Relaxed crystal structures

BiNbO4 (P-1), relaxed in r2SCAN+rVV10:
{"group": "P-1", "cell": {"a": 5.532, "b": 7.615, "c": 7.897, "alpha": 77.66, "beta": 89.81, "gamma": 92.88}, "sites": [["Bi", "2i", 0.2167, 0.1703, 0.122], ["Bi", "2i", 0.2637, 0.1227, 0.6238], ["Nb", "2i", 0.2552, 0.6766, 0.1788], ["Nb", "2i", 0.2769, 0.6548, 0.6793], ["O", "2i", 0.0387, 0.8444, 0.6429], ["O", "2i", 0.0641, 0.4507, 0.7159], ["O", "2i", 0.0581, 0.8953, 0.175], ["O", "2i", 0.1986, 0.6698, 0.9494], ["O", "2i", 0.3467, 0.6803, 0.4452], ["O", "2i", 0.4191, 0.4475, 0.2271], ["O", "2i", 0.4594, 0.1682, 0.8645], ["O", "2i", 0.4926, 0.104, 0.323]]}

SmBiO4 (C2/c), relaxed in r2SCAN+rVV10:
{"group": "C2/c", "cell": {"a": 7.297, "b": 11.248, "c": 5.279, "beta": 130.56}, "sites": [["Sm", "4e", 0, 0.1351, 0.25], ["Bi", "4e", 0, 0.6018, 0.25], ["O", "8f", 0.1703, 0.2829, 0.6691], ["O", "8f", 0.2414, 0.4723, 0.227]]}

TbNbO4 (C2/c), relaxed in r2SCAN+rVV10:
{"group": "C2/c", "cell": {"a": 7.077, "b": 10.973, "c": 5.089, "beta": 131.68}, "sites": [["Tb", "4e", 0, 0.1286, 0.25], ["Nb", "4e", 0, 0.6076, 0.25], ["O", "8f", 0.1601, 0.2893, 0.6625], ["O", "8f", 0.2458, 0.4679, 0.202]]}

TbNbO4 (P2/c), relaxed in r2SCAN+rVV10:
{"group": "P2/c", "cell": {"a": 5.111, "b": 5.422, "c": 5.315, "beta": 95.76}, "sites": [["Tb", "2e", 0, 0.2411, 0.25], ["Nb", "2f", 0.5, 0.7034, 0.25], ["O", "4g", 0.2541, 0.0783, 0.5954], ["O", "4g", 0.2641, 0.441, -0.0201]]}

TbTaO4 (P2/c), no spin, relaxed in r2SCAN+rVV10:
{"group": "P2/c", "cell": {"a": 5.122, "b": 5.442, "c": 5.31, "beta": 96.59}, "sites": [["Tb", "2e", 0, 0.2349, 0.25], ["Ta", "2f", 0.5, 0.6947, 0.25], ["O", "4g", 0.2521, 0.082, 0.5998], ["O", "4g", 0.2682, 0.4385, -0.0095]]}
